Relaxed surfaces of LiAlCr4O8 (F-43m)

Miller indices refer to the conventional cell with roughly a = 8.2 Å. A slab's termination, or an adsorbate's site, needn't be the most stable one. Unless it was free, the lattice is the bulk crystal's, which may come from another functional.

A (100) slab (4 Al, 16 Cr, 4 Li and 32 O atoms, net moment 0.6 μB), relaxed in r2SCAN+U with the first 23 atoms held:
56
Lattice="5.7885 0 0 0.011 5.7885 0 0 0 29.717" pbc="T T F"
O 0.014 1.57 11.372
O 5.785 4.219 11.372
Al 2.894 0 12.302
O 1.33 2.883 13.233
O 4.469 2.905 13.233
Cr 5.779 1.476 13.309
Cr 0.021 4.312 13.309
O 1.423 0.003 13.354
O 4.377 5.786 13.354
Li 2.9 2.894 14.357
Cr 4.312 0.013 15.405
O 0.006 1.423 15.36
O 5.794 4.366 15.36
Cr 1.487 5.776 15.405
O 2.886 1.325 15.482
O 2.914 4.464 15.482
Al 0.006 2.894 16.412
O 1.57 0.011 17.343
O 4.23 5.777 17.343
Cr 2.909 1.418 17.419
Cr 2.89 4.37 17.419
O 1.477 2.891 17.464
O 4.323 2.897 17.464
O 0.011 1.366 7.246
O 0.022 4.428 7.249
Cr 1.422 0 7.301
Cr 4.36 0.006 7.286
O 2.857 1.27 7.279
O 2.891 4.525 7.27
Al 0.008 2.895 8.144
O 1.577 0.017 9.173
Cr 2.91 1.437 9.184
Cr 2.884 4.353 9.186
O 4.212 5.777 9.166
O 1.477 2.888 9.261
O 4.319 2.9 9.253
Li 5.78 0 10.24
O 2.897 1.475 11.265
Cr 1.426 2.906 11.279
Cr 4.375 2.882 11.278
O 2.904 4.313 11.266
Li 0.011 5.774 18.412
O 2.893 1.493 19.481
Cr 1.425 2.915 19.495
Cr 4.374 2.884 19.498
O 5.782 4.206 19.54
O 2.907 4.296 19.483
O 0.018 1.572 19.552
Al 2.894 0 20.514
Cr 5.786 1.378 21.413
O 1.412 0.007 21.507
O 4.377 0.007 21.508
O 1.289 2.865 21.493
O 4.511 2.884 21.493
Cr 0.014 4.389 21.475
Li 2.9 2.825 22.236

A (100) slab (4 Al, 16 Cr, 4 Li and 32 O atoms, net moment 0.3 μB), relaxed in r2SCAN+U with the first 23 atoms held:
56
Lattice="5.7885 0 0 0.011 5.7885 0 0 0 29.717" pbc="T T F"
O 0.014 1.57 11.372
O 5.785 4.219 11.372
Al 2.894 0 12.302
O 1.33 2.883 13.233
O 4.469 2.905 13.233
Cr 5.779 1.476 13.309
Cr 0.021 4.312 13.309
O 1.423 0.003 13.354
O 4.377 5.786 13.354
Li 2.9 2.894 14.357
Cr 4.312 0.013 15.405
O 0.006 1.423 15.36
O 5.794 4.366 15.36
Cr 1.487 5.776 15.405
O 2.886 1.325 15.482
O 2.914 4.464 15.482
Al 0.006 2.894 16.412
O 1.57 0.011 17.343
O 4.23 5.777 17.343
Cr 2.909 1.418 17.419
Cr 2.89 4.37 17.419
O 1.477 2.891 17.464
O 4.323 2.897 17.464
O 5.788 1.363 7.248
O 0.011 4.425 7.248
Cr 4.363 0.002 7.294
O 2.883 1.267 7.276
O 2.92 4.521 7.275
Cr 1.437 5.786 7.293
Al 0.006 2.894 8.144
O 1.583 0.014 9.17
Cr 2.913 1.436 9.185
Cr 2.887 4.351 9.184
O 4.218 5.774 9.17
O 1.479 2.888 9.257
O 4.321 2.899 9.257
Li 0.001 0 10.24
O 2.896 1.476 11.266
Cr 1.425 2.906 11.278
Cr 4.374 2.882 11.279
O 2.903 4.313 11.266
Li 0.011 5.777 18.411
O 2.893 1.49 19.491
O 0.018 1.575 19.549
Cr 1.423 2.917 19.495
Cr 4.375 2.887 19.5
O 5.782 4.212 19.543
O 2.907 4.292 19.475
Al 2.904 5.766 20.509
Cr 5.785 1.392 21.41
O 1.416 0.029 21.512
O 4.369 0.029 21.513
O 1.29 2.875 21.493
O 4.506 2.894 21.494
Cr 0.013 4.398 21.484
Li 2.899 2.466 22.162

A (110) slab (4 Al, 16 Cr, 4 Li and 32 O atoms), relaxed in r2SCAN+U:
56
Lattice="5.7885 0 0 0 8.2199 0 0 0 25.9053" pbc="T T F"
O 2.934 2.898 7.306
O 2.899 7.268 7.28
Cr 2.916 0.845 7.373
O 1.559 1.16 8.624
O 4.294 1.154 8.609
Cr 1.596 3.151 8.648
Al 2.896 6.132 8.609
Li 0.035 0.054 8.74
Cr 4.25 3.156 8.675
O 1.473 5.058 8.685
O 4.322 5.07 8.696
O 2.91 2.954 9.995
O 0.027 3.114 9.996
Cr 0.009 5.172 10.029
Cr 2.938 1.019 10.06
O 2.909 7.228 10.119
O 0.033 7.11 10.177
O 1.499 1.01 11.488
O 4.348 1.008 11.497
Al 0.029 2.072 11.487
Li 2.923 4.162 11.539
O 1.345 5.239 11.495
O 4.499 5.239 11.522
Cr 1.442 7.165 11.525
Cr 4.395 7.163 11.5
O 0.015 7.098 12.839
Cr 0.044 5.16 12.913
O 2.925 7.218 12.942
Cr 2.911 1.05 12.992
O 0.03 3.108 12.963
O 2.939 2.988 13.067
Li 0.032 0.052 14.366
O 1.609 1.129 14.41
O 4.244 1.129 14.383
Cr 1.513 3.055 14.38
Cr 4.349 3.053 14.405
O 1.456 5.12 14.417
O 4.396 5.118 14.408
Al 2.926 6.182 14.418
O 2.922 3 15.728
O 0.046 3.119 15.787
Cr 0.017 5.129 15.845
Cr 2.946 1.062 15.876
O 0.045 7.064 15.91
O 2.928 7.224 15.909
O 1.482 0.948 17.221
O 4.421 0.96 17.21
Li 2.92 4.164 17.165
Cr 4.493 7.266 17.231
Al 0.058 2.022 17.297
O 1.396 5.27 17.281
O 4.449 5.264 17.296
Cr 1.359 7.261 17.258
Cr 0.039 4.955 18.533
O 0.056 3.158 18.625
O 0.021 7.007 18.599

A (311) slab (10 Al, 40 Cr, 10 Li and 80 O atoms), relaxed in r2SCAN+U with the first 56 atoms held:
140
Lattice="10.0535 0 0 -3.3942 11.0874 0 0 0 27.2266" pbc="T T F"
O 9.245 1.205 11.426
O 3.501 4.036 11.406
O 8.372 4.034 11.423
O 7.548 6.749 11.426
O 1.804 9.579 11.406
O 6.675 9.578 11.423
O 4.222 1.234 11.465
O 2.525 6.778 11.465
Li 1.678 3.499 11.747
Li -0.019 9.043 11.747
Cr 5.89 0.189 12.043
Cr 5.031 3.032 12.048
Cr 4.193 5.733 12.043
Cr 3.334 8.575 12.048
Cr 0.877 0.237 12.082
Cr -0.82 5.78 12.082
Al 8.385 2.49 12.365
Al 6.688 8.034 12.365
O 5.79 4.749 12.535
O 4.093 10.293 12.535
O 6.678 1.979 12.674
O 4.98 7.523 12.674
O 1.694 1.858 12.765
O 0.75 4.861 12.754
O -0.003 7.402 12.765
O -0.947 10.405 12.754
Cr 3.331 0.96 13.287
Cr 1.634 6.503 13.287
O 0.168 -0.001 13.876
O -0.808 2.742 13.936
O 4.215 2.712 13.897
O -1.529 5.543 13.876
O 3.342 5.542 13.894
O -2.505 8.285 13.936
O 2.518 8.256 13.897
O 1.645 11.085 13.894
Li 6.702 5.006 14.218
Li 5.005 10.55 14.218
Cr 0.86 1.696 14.514
Cr 0.001 4.539 14.519
Cr -0.837 7.24 14.514
Cr -1.696 10.083 14.519
Cr 5.901 1.744 14.553
Cr 4.204 7.287 14.553
Al 3.355 3.997 14.836
Al 1.658 9.541 14.836
O 2.458 0.713 15.006
O 0.76 6.256 15.006
O 1.648 3.487 15.145
O -0.049 9.03 15.145
O 7.471 0.824 15.225
O 6.717 3.366 15.236
O 5.774 6.368 15.225
O 5.02 8.909 15.236
Cr 8.355 2.467 15.758
Cr 6.658 8.011 15.758
Cr -0.705 2.835 7.267
Cr -2.402 8.378 7.267
O 0.738 1.887 7.732
O -0.959 7.43 7.732
O 0.025 4.388 7.755
O -1.672 9.932 7.755
Cr 1.683 3.506 8.477
Cr -0.014 9.05 8.477
O 8.485 2.522 8.839
O 6.788 8.066 8.839
O 3.305 2.561 9.003
O 2.507 5.192 9.008
O 1.608 8.104 9.003
O 0.81 10.736 9.008
O 7.647 5.298 9.131
O 5.95 10.842 9.131
Li 6.778 2.012 9.488
Li 5.081 7.556 9.488
Cr 0.005 1.474 9.581
Cr -0.858 4.271 9.59
Cr -1.692 7.018 9.581
Cr -2.555 9.815 9.59
Cr 4.126 4.248 9.66
Cr 2.429 9.792 9.66
Al 3.377 0.99 9.868
Al 1.68 6.534 9.868
O 0.744 3.237 10.062
O -0.954 8.781 10.062
O 1.651 0.474 10.186
O 5.757 3.354 10.239
O -0.046 6.018 10.186
O 4.06 8.897 10.239
O 6.706 0.337 10.254
O 5.009 5.881 10.254
Cr 6.665 4.994 10.798
Cr 4.968 10.538 10.798
O 0.03 1.521 16.347
O 5.19 1.517 16.348
O -0.788 4.213 16.345
O -1.667 7.065 16.347
O 3.493 7.06 16.348
O -2.485 9.756 16.345
O 4.201 4.247 16.407
O 2.504 9.79 16.407
Li 3.361 0.978 16.611
Li 1.664 6.521 16.611
Cr 6.747 0.477 17.016
Cr 0.868 3.253 17.015
Cr 5.894 3.252 17.023
Cr 5.05 6.021 17.016
Cr -0.829 8.796 17.014
Cr 4.197 8.795 17.023
Al 8.364 5.486 17.302
Al 6.667 11.03 17.302
O 7.492 2.227 17.478
O 6.69 5.017 17.506
O 5.795 7.77 17.478
O 4.993 10.561 17.506
O 2.441 2.328 17.689
O 1.688 4.896 17.698
O 0.744 7.871 17.689
O -0.01 10.439 17.698
Cr 3.37 3.99 18.291
Cr 1.673 9.534 18.291
O 0.875 0.22 18.833
O 5.849 0.191 18.785
O 0.098 2.982 18.828
O 4.972 2.962 18.776
O 4.152 5.734 18.785
O -0.822 5.764 18.833
O -1.599 8.526 18.828
O 3.275 8.505 18.776
Li 8.507 2.198 18.944
Li 6.81 7.742 18.944
Al 4.659 1.339 19.195
Al 2.962 6.883 19.195
Cr 1.681 1.962 19.377
Cr 0.806 4.731 19.361
Cr -0.016 7.505 19.377
Cr -0.891 10.275 19.361
O 2.332 3.697 19.939
O 0.635 9.241 19.939
O 3.202 0.905 20.012
O 1.505 6.449 20.012

A (210) slab (6 Al, 24 Cr, 6 Li and 48 O atoms), relaxed in r2SCAN+U with the first 31 atoms held:
84
Lattice="8.1783 0 0 4.0892 9.1843 0 0 0 26.246" pbc="T T F"
O 1.101 2.358 10.959
Li 4.089 5.529 11.29
O 9.279 8.7 11.62
Cr 9.23 4.129 11.749
O 7.175 4.182 11.746
Cr 11.216 8.732 11.728
O 2.988 4.024 11.789
O 5.092 8.76 11.772
Al 6.134 2.776 12.206
O 2.988 1.529 12.623
O 9.182 5.976 12.64
Cr 1.052 1.423 12.663
O 7.175 1.371 12.667
Cr 7.127 6.005 12.684
O 5.19 6.036 12.793
Li 4.089 0.023 13.123
O 9.279 3.194 13.453
Cr 3.037 3.226 13.562
O 5.092 3.254 13.606
O 7.078 7.702 13.623
Cr 5.141 7.807 13.583
O 11.264 7.86 13.579
Al 10.223 6.454 14.04
O 1.003 0.47 14.473
Cr 7.127 0.499 14.518
O 3.086 5.049 14.5
Cr 5.141 5.102 14.497
O 7.078 5.207 14.457
O 5.19 0.531 14.626
Li 8.178 3.702 14.956
O 5.19 6.873 15.287
O 9.137 4.528 7.238
O 5.297 4.228 7.292
Cr 7.306 4.26 7.322
Li 8.747 6.613 7.803
O 7.058 5.92 8.126
Cr 5.104 5.98 8.185
O 3.15 6.052 8.16
Al 2.131 4.619 8.541
O 7.079 3.334 8.924
O 3.145 3.266 9.023
Cr 5.066 3.344 8.989
O 5.067 7.756 9.03
Cr 11.284 7.765 9.101
O 9.309 7.858 9.078
Li 8.059 1.884 9.665
O 5.222 5.023 9.813
O 7.039 0.346 9.898
Cr 7.159 5.06 9.946
O 9.183 5.111 9.948
Cr 5.053 0.386 9.982
O 3.125 0.468 9.973
Al 6.141 8.295 10.365
Cr 3.032 2.308 10.819
O 5.109 2.288 10.754
O 7.193 6.856 10.807
O 11.16 7.027 10.818
Cr 9.224 6.911 10.855
O 7.078 2.199 15.4
Cr 5.134 2.316 15.44
O 3.094 2.371 15.391
O 9.188 6.931 15.444
Cr 7.131 6.915 15.466
Al 2.063 0.943 15.927
O 5.099 4.138 16.269
Cr 3.072 4.167 16.341
O 7.216 8.752 16.254
Cr 9.161 8.843 16.274
O 11.149 8.89 16.309
O 9.313 4.203 16.414
Li 4.016 7.35 16.681
O 5.226 1.348 17.105
O 0.971 1.479 17.212
Cr 7.175 1.498 17.158
O 7.231 5.934 17.178
O 2.973 5.907 17.296
Cr 9.158 5.876 17.262
Al 6.181 4.599 17.747
O 7.251 3.197 18.068
Cr 9.218 3.269 18.072
O 2.984 3.355 18.088
Cr 3.268 4.989 18.925
O 9.38 5.013 18.933
O 5.069 5.078 18.992

A (100) slab (8 Al, 32 Cr, 8 Li and 64 O atoms), relaxed in r2SCAN+U with the first 54 atoms held:
112
Lattice="5.7885 0 0 -0.0221 11.5769 0 0 0 30.7197" pbc="T T F"
O 4.366 0.003 12.253
Cr 0.01 1.476 12.298
Cr 5.768 4.312 12.298
O 1.412 5.786 12.253
O 4.354 5.791 12.253
Cr -0.001 7.265 12.298
Cr 5.757 10.101 12.298
O 1.401 11.574 12.253
O 1.319 2.905 12.374
O 4.458 2.883 12.374
O 1.308 8.694 12.374
O 4.447 8.671 12.374
Al 2.894 0 13.305
Al 2.883 5.788 13.305
O 5.774 1.57 14.235
O 0.003 4.219 14.235
O 5.763 7.358 14.235
O -0.008 10.007 14.235
Cr 1.413 2.882 14.312
Cr 4.365 2.907 14.312
Cr 1.402 8.67 14.312
Cr 4.354 8.695 14.312
O 2.894 1.471 14.357
O 2.883 4.317 14.357
O 2.883 7.26 14.357
O 2.872 10.106 14.357
Li 0 0 15.36
Li -0.011 5.788 15.36
Cr 2.879 1.418 16.408
O 1.466 2.897 16.363
O 4.312 2.891 16.363
Cr 2.898 4.37 16.408
Cr 2.868 7.206 16.408
O 1.455 8.686 16.363
O 4.301 8.68 16.363
Cr 2.887 10.159 16.408
O 4.219 0.011 16.484
O 1.559 5.777 16.484
O 4.208 5.8 16.484
O 1.547 11.566 16.484
Al -0.006 2.894 17.415
Al -0.017 8.683 17.415
O 2.903 1.325 18.345
O 2.875 4.464 18.345
O 2.892 7.113 18.345
O 2.864 10.252 18.345
Cr 1.476 0.013 18.422
Cr 1.465 5.801 18.422
Cr 4.301 5.776 18.422
Cr 4.29 11.564 18.422
O 5.783 1.423 18.467
O -0.005 4.366 18.467
O 5.772 7.211 18.467
O -0.016 10.154 18.467
Li 5.766 11.28 7.51
O 4.179 0.007 8.236
O 1.505 2.882 8.226
O 4.275 2.881 8.227
O 1.477 8.712 8.218
O 4.279 8.712 8.216
O 1.589 11.566 8.237
Cr 2.885 1.518 8.306
Cr 2.896 4.33 8.282
O 1.616 5.783 8.262
O 4.152 5.81 8.261
Cr 2.872 7.254 8.28
Cr 2.882 10.065 8.316
Al -0.004 2.919 9.164
Al -0.017 8.64 9.181
Cr 1.461 0.019 10.214
O 2.908 1.31 10.172
O 5.781 1.413 10.246
O 2.872 4.468 10.16
Cr 1.453 5.801 10.188
Cr 4.314 5.773 10.187
O 2.895 7.114 10.158
O -0.015 10.162 10.239
O 2.859 10.268 10.179
Cr 4.306 11.564 10.213
O -0.004 4.372 10.259
O 5.77 7.199 10.265
Li 2.889 2.909 11.27
Li 2.877 8.669 11.275
Li 2.889 2.888 19.448
Li 2.88 8.689 19.448
O 4.375 0.005 20.466
Cr 0.018 1.454 20.529
O 4.468 2.884 20.548
Cr 5.761 4.319 20.51
O 1.39 5.784 20.463
O 4.36 5.793 20.476
Cr -0.002 7.258 20.51
Cr 5.76 10.123 20.53
O 1.4 11.573 20.464
O 1.312 2.923 20.557
O 1.304 8.685 20.553
O 4.459 8.663 20.552
Al 2.858 5.789 21.532
Al 2.896 0.001 21.557
Cr 1.487 2.877 22.428
Cr 4.299 2.878 22.42
Cr 1.477 8.686 22.426
Cr 4.289 8.716 22.421
O 2.893 1.519 22.477
O 5.782 1.64 22.452
O 0.001 4.192 22.489
O 2.904 4.304 22.514
O 2.901 7.275 22.513
O 5.766 7.387 22.489
O 0.004 9.939 22.453
O 2.876 10.06 22.478
Li 5.407 5.788 23.209
